Relaxed point defects in TeSr2Be2O3 (P-6)

Each is one defect in a periodic cell, named by the atoms that it adds and removes. Nearby atoms may have rearranged, and its site needn't be the most stable one. Unless it was free, the lattice is the bulk crystal's, which may come from another functional.

Sr in place of one Te atom (Be16O24Sr17Te7, charge +4), loosely relaxed in r2SCAN:
64
Lattice="-4.8575 -8.4134 0 -9.715 0 0 0 0 -15.0023" pbc="T T T"
O -7.915 -0.041 -14.977
O -2.991 -0.001 -14.978
Be -7.265 -6.996 -14.921
O -13.052 -5.791 -14.894
O -5.755 -1.703 -14.823
Be -4.756 -2.834 -14.582
O -5.826 -6.67 -14.453
Be -4.77 -5.557 -14.402
O -5.05 -4.144 -13.666
Sr -7.581 -4.276 -13.452
Sr -11.852 -4.161 -13.52
Sr -9.75 -8.311 -13.317
Sr -9.746 -0.232 -13.325
Sr -4.937 -3.45 -11.257
Te -9.736 -5.605 -11.246
Te -7.354 -1.476 -11.247
Te -2.476 -1.496 -11.248
Sr -9.752 -8.303 -9.184
Sr -9.746 -0.229 -9.178
Sr -7.578 -4.282 -9.049
Sr -11.851 -4.161 -8.99
O -5.046 -4.134 -8.842
O -5.835 -6.655 -8.079
Be -4.77 -5.551 -8.113
Be -4.755 -2.83 -7.919
O -5.753 -1.7 -7.676
Be -7.264 -6.993 -7.587
O -13.053 -5.791 -7.621
Be -12.16 -7.046 -7.488
Be -7.264 -1.448 -7.494
O -7.917 -0.041 -7.522
O -2.985 0.001 -7.525
O -10.636 -6.893 -7.396
O -8.183 -2.684 -7.36
O -3.323 -2.68 -7.403
O -10.606 -1.606 -7.423
Be -2.425 -1.424 -7.394
O -8.186 -5.806 -7.275
Be -9.724 -5.685 -7.172
O -10.275 -4.234 -7.178
Be -9.701 -2.816 -7.248
Sr -4.846 -8.328 -5.698
Sr -4.824 -0.193 -5.718
Sr -2.558 -4.264 -5.613
Sr -7.589 -4.215 -5.484
Te -9.864 -5.797 -3.75
Te -5.054 -5.544 -3.753
Te -2.322 -1.427 -3.747
Te -7.348 -1.345 -3.749
Sr -7.587 -4.216 -2.012
Sr -2.554 -4.262 -1.888
Sr -4.854 -8.32 -1.79
Sr -4.821 -0.196 -1.782
Be -9.723 -5.686 -0.326
O -10.275 -4.235 -0.321
Be -9.704 -2.815 -0.251
O -8.185 -5.806 -0.22
O -10.634 -6.894 -0.102
O -8.186 -2.683 -0.139
O -3.325 -2.682 -0.096
O -10.608 -1.605 -0.075
Be -2.428 -1.425 -0.103
Be -12.159 -7.047 -0.015
Be -7.265 -1.449 -0.005

Sr in place of one Te atom (Be16O24Sr17Te7, charge -2, atomic moments summing to 0.5 μB), loosely relaxed in r2SCAN:
64
Lattice="-4.8575 -8.4134 0 -9.715 0 0 0 0 -15.0023" pbc="T T T"
O -10.597 -1.562 -14.994
Be -2.42 -1.436 -14.992
O -3.064 -0.031 -14.964
Be -4.856 -2.851 -14.907
Sr -12.013 -4.327 -13.375
Sr -7.366 -4.269 -13.386
Sr -4.836 -8.297 -13.216
Sr -4.932 -0.081 -13.249
Te -9.652 -5.672 -11.254
Sr -4.82 -3.62 -11.263
Te -7.377 -1.506 -11.253
Te -2.353 -1.449 -11.25
Sr -4.842 -8.271 -9.29
Sr -4.925 -0.065 -9.262
Sr -12.022 -4.3 -9.129
Sr -7.373 -4.259 -9.107
Be -4.858 -2.845 -7.597
Be -12.15 -7.029 -7.451
O -10.624 -6.871 -7.474
Be -4.871 -5.597 -7.454
O -10.598 -1.55 -7.518
Be -2.42 -1.422 -7.511
O -7.918 -0.012 -7.495
O -3.066 -0.018 -7.538
Be -7.292 -7.04 -7.446
O -5.772 -6.873 -7.443
Be -9.718 -2.795 -7.41
O -8.197 -2.652 -7.357
O -3.307 -2.666 -7.406
O -5.756 -1.562 -7.434
Be -7.28 -1.417 -7.436
O -13.044 -5.796 -7.339
O -8.198 -5.811 -7.32
Be -9.722 -5.634 -7.342
O -10.325 -4.211 -7.337
O -5.499 -4.214 -7.219
Sr -9.688 -0.003 -5.76
Sr -4.823 -0.047 -5.767
Sr -2.544 -4.193 -5.675
Sr -7.295 -4.201 -5.636
Te -9.768 -5.648 -3.75
Te -2.378 -1.37 -3.751
Te -4.88 -5.689 -3.741
Te -7.258 -1.367 -3.75
Sr -7.287 -4.208 -1.851
Sr -2.523 -4.196 -1.833
Sr -9.687 -0.014 -1.745
Sr -4.814 -0.045 -1.742
O -13.039 -5.803 -0.175
O -8.189 -5.822 -0.174
Be -9.712 -5.644 -0.155
O -10.315 -4.221 -0.159
O -5.501 -4.229 -0.24
Be -12.146 -7.036 -0.056
O -5.765 -6.89 -0.056
Be -4.866 -5.615 -0.05
Be -9.713 -2.805 -0.089
O -8.192 -2.659 -0.137
O -3.304 -2.683 -0.089
O -5.751 -1.571 -0.095
Be -7.274 -1.424 -0.073
Be -7.286 -7.054 -0.049
O -10.621 -6.877 -0.03
O -7.912 -0.021 -0.006

Sr in place of one Te atom (Be16O24Sr17Te7, charge -4, atomic moments summing to 1.2 μB), relaxed in r2SCAN:
64
Lattice="-4.8575 -8.4134 0 -9.715 0 0 0 0 -15.0023" pbc="T T T"
Be -4.851 -5.601 -14.989
O -7.91 -0.018 -14.997
O -3.046 -0.011 -14.96
Be -4.852 -2.858 -14.906
Sr -12.042 -4.269 -13.366
Sr -7.355 -4.245 -13.362
Sr -4.911 -8.242 -13.207
Sr -4.89 -0.118 -13.218
Te -9.723 -5.707 -11.354
Te -7.348 -1.459 -11.342
Te -2.475 -1.505 -11.297
Sr -4.81 -4.221 -11.152
Sr -4.934 -0.096 -9.31
Sr -0.036 -0.063 -9.263
Sr -7.651 -4.107 -9.195
Sr -11.845 -4.134 -9.122
O -7.93 -8.408 -7.579
Be -4.876 -2.845 -7.631
O -12.763 -8.399 -7.501
Be -12.156 -6.986 -7.517
Be -7.262 -7.019 -7.506
O -10.617 -6.865 -7.494
Be -4.868 -5.605 -7.476
Be -9.712 -2.786 -7.458
O -5.743 -6.898 -7.375
O -8.19 -5.804 -7.354
O -3.336 -2.635 -7.373
O -5.754 -1.545 -7.437
Be -7.272 -1.386 -7.39
Be -2.444 -1.396 -7.439
O -13.03 -5.748 -7.349
Be -9.715 -5.636 -7.307
O -5.515 -4.217 -7.287
O -0.927 -1.548 -7.337
O -10.298 -4.22 -7.176
O -8.191 -2.592 -7.21
Sr -9.634 -0.011 -5.752
Sr -4.808 -0.021 -5.805
Sr -7.286 -4.235 -5.695
Sr -2.538 -4.169 -5.688
Te -4.86 -5.68 -3.779
Te -9.777 -5.67 -3.732
Te -7.192 -1.383 -3.731
Te -2.385 -1.332 -3.727
Sr -7.274 -4.242 -1.846
Sr -2.563 -4.187 -1.808
Sr -14.498 -8.407 -1.739
Sr -4.808 -0.044 -1.706
O -5.459 -4.215 -0.339
O -5.757 -6.879 -0.172
O -13.017 -5.81 -0.211
O -8.192 -5.804 -0.177
O -10.327 -4.216 -0.173
O -8.187 -2.663 -0.172
Be -9.717 -5.639 -0.133
Be -9.709 -2.805 -0.105
O -3.304 -2.645 -0.094
O -5.754 -1.576 -0.052
Be -12.133 -7.038 -0.044
Be -7.271 -7.026 -0.044
O -10.605 -6.89 -0.013
O -10.585 -1.554 -0.03
Be -7.279 -1.423 -0.043
Be -2.402 -1.412 -0.004

Sr in place of one Te atom (Be16O24Sr17Te7, charge +3, atomic moments summing to 0.2 μB), loosely relaxed in r2SCAN:
64
Lattice="-4.8575 -8.4134 0 -9.715 0 0 0 0 -15.0023" pbc="T T T"
Be -7.274 -7.005 -14.97
O -13.041 -5.78 -14.976
Be -7.266 -1.442 -14.999
O -3.022 -0.002 -14.968
O -5.749 -1.693 -14.887
O -7.9 -0.03 -14.935
O -5.788 -6.729 -14.667
Be -4.769 -2.844 -14.633
Be -4.782 -5.573 -14.514
O -5.112 -4.171 -13.805
Sr -11.88 -4.21 -13.473
Sr -7.62 -4.276 -13.425
Sr -9.769 -8.353 -13.299
Sr -9.741 -0.141 -13.248
Te -9.752 -5.651 -11.253
Sr -4.924 -3.753 -11.251
Te -7.31 -1.605 -11.252
Te -2.547 -1.586 -11.254
Sr -9.741 -0.141 -9.254
Sr -9.769 -8.354 -9.197
Sr -7.621 -4.277 -9.073
Sr -11.88 -4.21 -9.026
O -5.114 -4.172 -8.698
Be -4.782 -5.574 -7.989
Be -4.769 -2.845 -7.871
O -5.787 -6.73 -7.836
O -5.749 -1.695 -7.617
O -7.9 -0.03 -7.569
Be -12.147 -7.038 -7.48
Be -7.274 -7.005 -7.533
O -13.041 -5.781 -7.527
O -10.602 -1.573 -7.481
Be -7.266 -1.441 -7.504
O -3.021 -0.002 -7.535
O -10.624 -6.884 -7.409
O -8.186 -2.671 -7.376
O -3.31 -2.682 -7.421
Be -2.423 -1.418 -7.446
O -8.181 -5.794 -7.277
Be -9.709 -2.791 -7.304
Be -9.718 -5.669 -7.205
O -10.277 -4.219 -7.236
Sr -4.861 -8.258 -5.775
Sr -4.816 -0.172 -5.729
Sr -2.514 -4.222 -5.612
Sr -7.551 -4.17 -5.525
Te -9.834 -5.754 -3.75
Te -5.021 -5.489 -3.75
Te -2.31 -1.392 -3.75
Te -7.353 -1.306 -3.748
Sr -7.55 -4.168 -1.984
Sr -2.514 -4.222 -1.892
Sr -4.817 -0.174 -1.778
Sr -4.861 -8.258 -1.727
Be -9.718 -5.669 -0.295
O -10.277 -4.219 -0.264
O -8.181 -5.795 -0.225
Be -9.709 -2.791 -0.197
O -10.623 -6.886 -0.092
O -8.186 -2.672 -0.125
O -3.31 -2.681 -0.08
Be -2.423 -1.417 -0.055
Be -12.147 -7.038 -0.021
O -10.602 -1.573 -0.02

Sr in place of one Te atom (Be16O24Sr17Te7, charge +1, atomic moments summing to 0.3 μB), loosely relaxed in r2SCAN:
64
Lattice="-4.8575 -8.4134 0 -9.715 0 0 0 0 -15.0023" pbc="T T T"
O -5.79 -6.889 -14.985
O -0.919 -1.59 -14.955
O -7.949 -0.035 -14.954
O -3.082 -0.041 -14.958
Sr -7.332 -4.284 -13.425
Sr -4.899 -8.401 -13.256
Sr -12.1 -4.277 -13.348
Sr -4.917 -0.085 -13.277
Te -9.698 -5.689 -11.301
Te -7.329 -1.546 -11.178
Te -2.468 -1.516 -11.156
Sr -4.892 -3.635 -10.763
Sr -9.697 -0.011 -9.253
Sr -9.744 -8.293 -9.188
Sr -11.814 -4.297 -9.054
Sr -7.727 -4.291 -9.101
O -5.343 -4.167 -8.26
Be -4.811 -5.571 -7.772
Be -4.792 -2.815 -7.686
O -5.731 -6.799 -7.61
O -12.732 -8.406 -7.522
Be -7.237 -7.027 -7.455
O -13.019 -5.742 -7.459
O -3.28 -2.688 -7.451
O -10.574 -1.557 -7.486
O -5.699 -1.591 -7.512
Be -7.229 -1.395 -7.461
Be -2.399 -1.417 -7.478
O -3.019 -0.006 -7.503
Be -12.136 -7 -7.44
O -10.61 -6.831 -7.383
O -8.149 -5.811 -7.254
O -10.206 -4.194 -7.28
Be -9.66 -2.754 -7.311
O -8.139 -2.632 -7.34
Be -9.673 -5.644 -7.17
Sr -4.821 -8.318 -5.75
Sr -4.789 -0.079 -5.698
Sr -7.341 -4.188 -5.572
Sr -2.457 -4.207 -5.635
Te -9.743 -5.655 -3.781
Te -4.896 -5.593 -3.823
Te -2.352 -1.391 -3.751
Te -7.281 -1.342 -3.763
Sr -7.344 -4.204 -1.856
Sr -2.519 -4.227 -1.814
Sr -4.837 -0.051 -1.754
Sr -9.72 -0.014 -1.746
O -8.217 -5.826 -0.151
O -5.53 -4.247 -0.238
O -3.357 -5.813 -0.07
Be -9.744 -5.656 -0.121
Be -4.892 -5.631 -0.081
O -10.361 -4.239 -0.111
Be -9.745 -2.834 -0.058
O -8.224 -2.674 -0.084
O -3.349 -2.692 -0.061
Be -12.172 -7.054 -0.022
Be -7.315 -7.058 -0.037
O -10.649 -6.898 -0.019
Be -4.887 -2.865 -0.011
O -5.783 -1.601 -0.031
Be -7.309 -1.436 -0.035
Be -2.454 -1.447 0.001

Sr in place of one Te atom (Be16O24Sr17Te7, charge -1, atomic moments summing to 0.2 μB), loosely relaxed in r2SCAN:
64
Lattice="-4.8575 -8.4134 0 -9.715 0 0 0 0 -15.0023" pbc="T T T"
Be -4.862 -2.852 -14.961
O -10.604 -1.569 -14.977
O -7.92 -0.015 -14.999
O -3.062 -0.025 -14.979
Sr -7.373 -4.287 -13.455
Sr -12.005 -4.289 -13.41
Sr -4.86 -8.328 -13.258
Sr -4.906 -0.031 -13.283
Te -9.63 -5.676 -11.251
Te -7.39 -1.512 -11.273
Te -2.351 -1.462 -11.26
Sr -4.829 -3.544 -11.233
Sr -4.86 -8.319 -9.242
Sr -4.901 -0.058 -9.209
Sr -12.007 -4.279 -9.091
Sr -7.34 -4.28 -9.045
Be -4.856 -2.848 -7.567
O -10.617 -6.874 -7.47
O -5.765 -6.871 -7.458
O -10.594 -1.562 -7.532
Be -2.417 -1.427 -7.493
O -7.916 -0.016 -7.511
O -3.055 -0.02 -7.523
Be -12.141 -7.036 -7.444
Be -7.285 -7.04 -7.431
O -13.035 -5.801 -7.371
Be -4.862 -5.6 -7.437
Be -9.709 -2.804 -7.401
O -8.187 -2.658 -7.37
O -3.304 -2.67 -7.409
O -5.751 -1.565 -7.409
Be -7.273 -1.419 -7.429
O -8.19 -5.81 -7.312
Be -9.715 -5.637 -7.323
O -10.321 -4.214 -7.313
O -5.496 -4.22 -7.2
Sr -9.694 -0.01 -5.76
Sr -2.555 -4.201 -5.676
Sr -4.81 -0.048 -5.734
Sr -7.296 -4.201 -5.635
Te -9.784 -5.663 -3.747
Te -4.889 -5.707 -3.735
Te -7.264 -1.352 -3.745
Te -2.381 -1.379 -3.745
Sr -7.31 -4.208 -1.878
Sr -2.531 -4.207 -1.836
Sr -4.824 -0.047 -1.761
Sr -9.694 -0.017 -1.742
O -5.516 -4.222 -0.279
O -8.196 -5.82 -0.2
Be -9.72 -5.642 -0.188
O -10.316 -4.217 -0.184
Be -12.152 -7.032 -0.059
Be -7.288 -7.048 -0.07
O -13.045 -5.795 -0.14
Be -4.87 -5.603 -0.088
Be -9.713 -2.804 -0.106
O -8.192 -2.657 -0.136
O -3.316 -2.678 -0.091
O -5.753 -1.571 -0.055
Be -7.278 -1.418 -0.062
O -10.627 -6.873 -0.034
O -5.769 -6.872 -0.032
Be -2.427 -1.432 -0.006

Sr in place of one Te atom (Be16O24Sr17Te7, charge -3, atomic moments summing to 0.2 μB), loosely relaxed in r2SCAN:
64
Lattice="-4.8575 -8.4134 0 -9.715 0 0 0 0 -15.0023" pbc="T T T"
Be -2.426 -1.425 -14.972
Be -4.861 -2.866 -14.877
O -3.079 -0.02 -14.934
Sr -7.358 -4.244 -13.4
Sr -12.014 -4.357 -13.343
Sr -4.839 -8.282 -13.206
Sr -4.97 -0.101 -13.195
Sr -4.777 -4.005 -11.252
Te -2.4 -1.497 -11.263
Te -9.592 -5.634 -11.228
Te -7.34 -1.594 -11.241
Sr -4.868 -8.245 -9.328
Sr -4.9 -0.112 -9.286
Sr -11.979 -4.222 -9.136
Sr -7.357 -4.237 -9.086
O -7.906 -8.411 -7.553
Be -4.851 -2.847 -7.616
O -12.771 -8.411 -7.541
Be -12.13 -7.018 -7.478
Be -7.277 -7.017 -7.457
O -10.604 -6.87 -7.502
Be -4.85 -5.571 -7.502
O -10.59 -1.543 -7.53
Be -7.278 -1.401 -7.456
Be -2.41 -1.403 -7.511
O -5.758 -6.854 -7.446
Be -9.709 -2.787 -7.395
O -3.304 -2.634 -7.39
O -5.757 -1.561 -7.442
O -13.021 -5.789 -7.344
O -8.187 -5.793 -7.3
Be -9.713 -5.625 -7.346
O -10.314 -4.2 -7.286
O -8.189 -2.635 -7.323
O -5.477 -4.2 -7.147
Sr -14.525 -8.398 -5.804
Sr -4.801 -0.035 -5.802
Sr -2.582 -4.186 -5.687
Sr -7.304 -4.213 -5.627
Te -9.793 -5.654 -3.754
Te -4.902 -5.699 -3.76
Te -7.253 -1.351 -3.756
Te -2.377 -1.347 -3.763
Sr -7.312 -4.223 -1.852
Sr -2.582 -4.181 -1.79
Sr -14.542 -8.404 -1.737
Sr -4.825 -0.046 -1.705
O -5.498 -4.216 -0.343
O -13.054 -5.815 -0.202
O -8.203 -5.812 -0.179
O -10.333 -4.216 -0.176
O -8.203 -2.664 -0.159
O -5.781 -6.879 -0.071
Be -9.728 -5.638 -0.14
Be -9.728 -2.802 -0.098
O -3.313 -2.664 -0.075
O -5.765 -1.579 -0.064
Be -7.287 -1.428 -0.072
Be -12.158 -7.037 -0.011
Be -7.299 -7.044 -0.039
O -10.626 -6.877 -0.001
Be -4.877 -5.597 -0.037
O -10.601 -1.55 -0.01
O -7.923 -0.028 -0.026

Sr in place of one Te atom (Be16O24Sr17Te7, charge -5, atomic moments summing to 0.4 μB), loosely relaxed in r2SCAN:
64
Lattice="-4.8575 -8.4134 0 -9.715 0 0 0 0 -15.0023" pbc="T T T"
Be -4.847 -5.597 -14.999
O -3.05 0.001 -14.973
Be -4.859 -2.904 -14.781
Sr -11.907 -4.173 -13.351
Sr -7.541 -4.141 -13.342
Sr -4.9 -0.184 -13.232
Sr -9.714 -0.102 -13.232
Te -9.665 -5.813 -11.264
Sr -4.846 -3.826 -11.246
Te -7.299 -1.405 -11.23
Te -2.442 -1.423 -11.209
Sr -9.712 -0.055 -9.288
Sr -4.914 -0.117 -9.259
Sr -11.887 -4.204 -9.162
Sr -7.598 -4.142 -9.169
Be -4.87 -2.866 -7.638
O -7.925 -8.406 -7.514
Be -12.138 -7.014 -7.475
Be -7.268 -7.018 -7.476
O -10.608 -6.879 -7.46
O -5.748 -6.883 -7.473
Be -4.859 -5.584 -7.531
Be -9.729 -2.795 -7.489
O -7.903 -0.003 -7.481
O -13.024 -5.785 -7.357
O -3.318 -2.638 -7.405
O -5.752 -1.566 -7.381
Be -7.27 -1.408 -7.377
Be -2.43 -1.399 -7.44
O -8.19 -5.799 -7.335
Be -9.721 -5.633 -7.296
O -0.911 -1.533 -7.341
O -10.325 -4.225 -7.187
O -8.199 -2.613 -7.241
O -5.469 -4.218 -7.138
Sr -14.523 -8.4 -5.78
Sr -4.815 -0.033 -5.769
Sr -7.325 -4.212 -5.674
Sr -2.582 -4.173 -5.711
Te -4.898 -5.711 -3.765
Te -7.231 -1.351 -3.76
Te -2.396 -1.332 -3.757
Te -9.796 -5.69 -3.749
Sr -7.309 -4.218 -1.841
Sr -2.603 -4.187 -1.779
Sr -14.506 -8.404 -1.723
Sr -4.804 -0.065 -1.714
O -5.439 -4.238 -0.414
O -10.326 -4.239 -0.31
O -8.197 -2.626 -0.267
O -8.178 -5.802 -0.166
Be -9.713 -5.645 -0.184
O -0.9 -1.543 -0.184
O -13.011 -5.803 -0.124
O -3.31 -2.632 -0.132
O -5.752 -1.592 -0.126
Be -7.262 -1.425 -0.126
Be -2.419 -1.406 -0.089
Be -12.12 -7.03 -0.01
Be -7.258 -7.022 -0.018
O -10.591 -6.902 -0.029
O -5.735 -6.894 -0.036
Be -9.725 -2.812 -0.027
O -7.894 -0.018 -0.009

Be in place of one O atom (Be17O23Sr16Te8, charge +2), loosely relaxed in r2SCAN:
64
Lattice="-4.8575 -8.4134 0 -9.715 0 0 0 0 -15.0023" pbc="T T T"
Be -4.877 -5.592 -14.988
O -5.529 -4.187 -14.963
O -10.617 -1.596 -14.982
O -5.797 -6.823 -14.894
Be -9.773 -2.873 -14.866
O -8.257 -2.782 -14.635
Be -7.308 -1.728 -14.135
Sr -9.635 -8.343 -13.308
Sr -4.991 -8.41 -13.184
Sr -7.294 -4.579 -13.155
Sr -2.516 -4.225 -13.237
Te -7.198 -1.488 -11.61
Te -9.76 -5.651 -11.29
Te -2.432 -1.398 -11.28
Te -4.825 -5.658 -11.219
Sr -9.695 -8.404 -9.292
Sr -7.306 -4.214 -9.262
Sr -2.431 -4.188 -9.27
Sr -4.883 -8.407 -9.243
O -7.91 -8.382 -7.559
Be -4.847 -5.586 -7.555
O -10.342 -4.173 -7.558
O -5.476 -4.178 -7.565
O -12.759 -8.391 -7.533
Be -12.128 -6.986 -7.538
Be -7.279 -6.986 -7.536
O -10.603 -6.837 -7.543
O -5.754 -6.834 -7.523
O -13.034 -5.754 -7.513
O -8.174 -5.741 -7.517
Be -9.711 -5.576 -7.534
Be -9.714 -2.778 -7.508
Be -4.844 -2.781 -7.539
O -8.177 -2.624 -7.513
O -3.323 -2.619 -7.533
O -5.747 -1.534 -7.505
O -0.88 -1.523 -7.49
Be -7.276 -1.38 -7.521
Be -2.414 -1.376 -7.52
Sr -9.667 -8.348 -5.815
Sr -4.844 -8.324 -5.77
Sr -7.235 -4.205 -5.797
Sr -2.441 -4.175 -5.79
Te -9.675 -5.378 -3.842
Te -2.341 -1.375 -3.832
Te -4.918 -5.544 -3.691
Te -7.119 -1.123 -3.319
Sr -9.273 -8.009 -2.017
Sr -5.02 -8.352 -1.759
Sr -2.482 -4.171 -1.804
Sr -7.347 -4.108 -1.702
Be -6.927 -0.686 -0.881
O -10.658 -6.942 -0.179
Be -12.179 -7.039 -0.123
O -8.261 -5.841 -0.131
Be -9.797 -5.636 -0.089
O -3.013 -0.005 -0.06
Be -7.292 -7.015 -0.014
O -13.072 -5.827 -0.025
O -10.432 -4.251 -0.02
Be -4.926 -2.79 -0.022
O -3.42 -2.609 -0.001
O -5.957 -1.553 -0.036
Be -2.435 -1.431 -0.006

Be in place of one O atom (Be17O23Sr16Te8, charge +4), loosely relaxed in r2SCAN:
64
Lattice="-4.8575 -8.4134 0 -9.715 0 0 0 0 -15.0023" pbc="T T T"
O -10.534 -4.635 -14.983
O -5.606 -6.877 -14.884
O -5.539 -4.155 -14.941
Be -9.855 -3.125 -14.879
Be -5.002 -2.729 -14.921
O -3.518 -2.518 -14.893
O -6.039 -1.447 -14.811
O -8.341 -2.912 -14.654
Be -7.323 -1.978 -14.089
Sr -4.623 -0.092 -13.155
Sr -7.237 -4.703 -13.121
Sr -2.71 -4.092 -13.077
Sr -0.236 -0.111 -13.089
Te -7.265 -1.55 -11.661
Te -9.837 -5.709 -11.428
Te -4.851 -5.76 -11.212
Te -2.447 -1.438 -11.167
Sr -7.394 -4.272 -9.293
Sr -4.924 -0.007 -9.287
Sr -2.486 -4.27 -9.244
Sr -0.059 -0.055 -9.21
Be -7.36 -7.045 -7.567
Be -4.928 -5.631 -7.592
O -10.407 -4.214 -7.57
O -5.547 -4.224 -7.618
Be -4.906 -2.832 -7.574
O -3.386 -2.671 -7.552
O -3.137 -0.022 -7.579
Be -12.201 -7.032 -7.53
O -10.68 -6.867 -7.547
O -5.838 -6.874 -7.546
O -8.255 -5.798 -7.544
O -3.405 -5.815 -7.497
Be -9.785 -5.614 -7.548
Be -9.78 -2.815 -7.51
O -8.241 -2.678 -7.547
O -5.81 -1.585 -7.513
O -0.944 -1.559 -7.477
Be -7.338 -1.442 -7.535
Be -2.48 -1.422 -7.535
O -7.945 -0.032 -7.516
Sr -9.76 -8.405 -5.865
Sr -7.307 -4.289 -5.867
Sr -4.898 -8.316 -5.823
Sr -2.515 -4.21 -5.839
Te -2.338 -1.33 -3.954
Te -9.773 -4.949 -3.735
Te -5.061 -5.613 -3.625
Te -6.846 -0.758 -2.966
Sr -8.801 -7.588 -2.31
Sr -2.758 -3.88 -1.94
Sr -7.275 -3.929 -1.757
Sr -0.14 -0.069 -1.792
Be -6.199 -0.187 -0.712
O -10.573 -7.151 -0.256
O -8.079 -5.876 -0.261
O -7.737 -8.404 -0.1
Be -11.57 -5.932 -0.133
Be -9.55 -5.83 -0.076
O -3.275 -5.633 -0.106
Be -7.099 -7.038 -0.043
Be -4.806 -5.554 -0.026
O -10.671 -1.839 -0.045
Be -2.444 -1.452 -0.02

Be in place of one O atom (Be17O23Sr16Te8, charge -2), loosely relaxed in r2SCAN:
64
Lattice="-4.8575 -8.4134 0 -9.715 0 0 0 0 -15.0023" pbc="T T T"
Be -9.659 -2.818 -14.999
Be -6.962 -1.651 -14.973
Be -7.191 -7.02 -14.851
O -5.667 -6.938 -14.914
O -10.476 -6.835 -14.851
Be -9.606 -5.581 -14.915
Be -4.777 -2.871 -14.872
O -8.15 -2.703 -14.866
O -3.238 -2.691 -14.933
Be -2.36 -1.429 -14.896
O -2.971 -0.01 -14.797
O -5.766 -2.065 -14.007
Sr -12.073 -4.414 -13.323
Sr -7.028 -4.086 -13.269
Sr -9.523 -0.093 -13.295
Sr -4.901 -0.032 -13.163
Te -9.683 -5.582 -11.221
Te -4.804 -5.642 -11.228
Te -2.393 -1.416 -11.232
Te -7.319 -1.329 -11.01
Sr -4.943 -8.391 -9.271
Sr -7.367 -4.186 -9.283
Sr -2.501 -4.149 -9.3
Sr -9.762 -8.365 -9.176
O -5.875 -6.794 -7.576
Be -4.95 -5.558 -7.559
O -5.573 -4.149 -7.574
O -8.288 -2.616 -7.576
O -12.896 -8.36 -7.48
Be -12.258 -6.971 -7.494
Be -7.398 -6.963 -7.501
O -10.728 -6.821 -7.457
O -8.294 -5.728 -7.549
O -3.419 -5.714 -7.535
Be -9.823 -5.57 -7.497
O -10.451 -4.163 -7.538
Be -9.81 -2.766 -7.523
Be -4.959 -2.749 -7.515
O -3.434 -2.606 -7.539
O -1.005 -1.528 -7.517
Be -7.398 -1.354 -7.519
Be -2.534 -1.36 -7.476
O -8.013 -8.364 -7.401
O -5.856 -1.508 -7.431
Sr -5.053 -8.345 -5.784
Sr -2.511 -4.15 -5.762
Sr -7.369 -4.149 -5.82
Sr -9.928 -8.377 -5.63
Te -7.658 -1.451 -3.966
Te -4.944 -5.555 -3.878
Te -9.722 -5.387 -3.889
Te -2.507 -1.393 -3.808
Sr -4.897 -8.328 -1.819
Sr -9.209 -7.877 -1.789
Sr -2.497 -4.293 -1.768
Sr -7.182 -4.027 -1.78
Be -6.888 -0.508 -1.759
Be -11.914 -7.174 -0.43
O -5.3 -4.314 -0.167
O -12.941 -5.974 -0.072
Be -4.737 -5.726 -0.052
O -8.067 -5.762 -0.014
O -10.307 -4.212 -0.045
O -10.533 -1.551 -0.017

Be in place of one O atom (Be17O23Sr16Te8, charge -4), relaxed in r2SCAN:
64
Lattice="-4.8575 -8.4134 0 -9.715 0 0 0 0 -15.0023" pbc="T T T"
O -8.082 -8.298 -14.986
O -10.289 -4.031 -14.959
O -3.416 -2.599 -14.985
Be -12.196 -6.854 -14.859
Be -7.373 -6.929 -14.859
Be -4.907 -5.546 -14.941
O -5.584 -4.154 -14.93
Be -4.94 -2.759 -14.914
Be -2.579 -1.294 -14.936
O -5.826 -6.786 -14.793
O -8.208 -5.636 -14.84
O -5.843 -1.548 -14.728
O -8.429 -2.186 -14.197
Sr -10.056 -8.19 -13.285
Sr -12.128 -4.21 -13.31
Sr -9.484 -0.127 -13.3
Sr -7.331 -3.998 -13.18
Te -9.62 -5.541 -11.151
Te -2.338 -1.436 -11.227
Te -4.843 -5.583 -11.124
Te -7.229 -1.365 -10.95
Sr -12.091 -4.247 -9.279
Sr -4.738 -0.037 -9.337
Sr -7.184 -4.187 -9.212
Sr -9.698 -0.007 -9.157
O -10.552 -6.888 -7.643
Be -9.645 -5.648 -7.584
O -5.655 -1.575 -7.607
O -2.922 -0.036 -7.64
Be -12.074 -7.053 -7.529
Be -7.176 -7.055 -7.497
O -12.948 -5.79 -7.508
O -8.111 -5.838 -7.528
O -10.264 -4.24 -7.537
Be -9.616 -2.853 -7.467
Be -4.779 -2.819 -7.492
O -3.244 -2.681 -7.536
Be -7.193 -1.431 -7.466
Be -2.323 -1.446 -7.501
O -7.857 -0.026 -7.484
O -5.668 -6.885 -7.358
Be -4.764 -5.642 -7.417
O -5.392 -4.229 -7.447
O -8.097 -2.704 -7.443
O -10.512 -1.613 -7.405
Sr -9.585 -8.378 -5.863
Sr -12.086 -4.206 -5.751
Sr -7.203 -4.361 -5.714
Sr -9.486 -0.172 -5.528
Te -6.836 -1.571 -4.207
Te -9.738 -5.702 -3.896
Te -2.565 -1.405 -3.912
Te -4.713 -5.609 -3.83
Be -8.154 -1.595 -2.171
Sr -5.448 -8.213 -1.804
Sr -7.287 -4.339 -1.807
Sr -11.967 -4.036 -1.744
Sr -5.226 -0.064 -1.735
O -10.665 -6.65 -0.186
O -3.385 -5.611 -0.151
Be -7.385 -1.507 -0.171
Be -9.668 -2.54 -0.125
Be -9.719 -5.452 -0.007
O -1.072 -1.424 -0.026
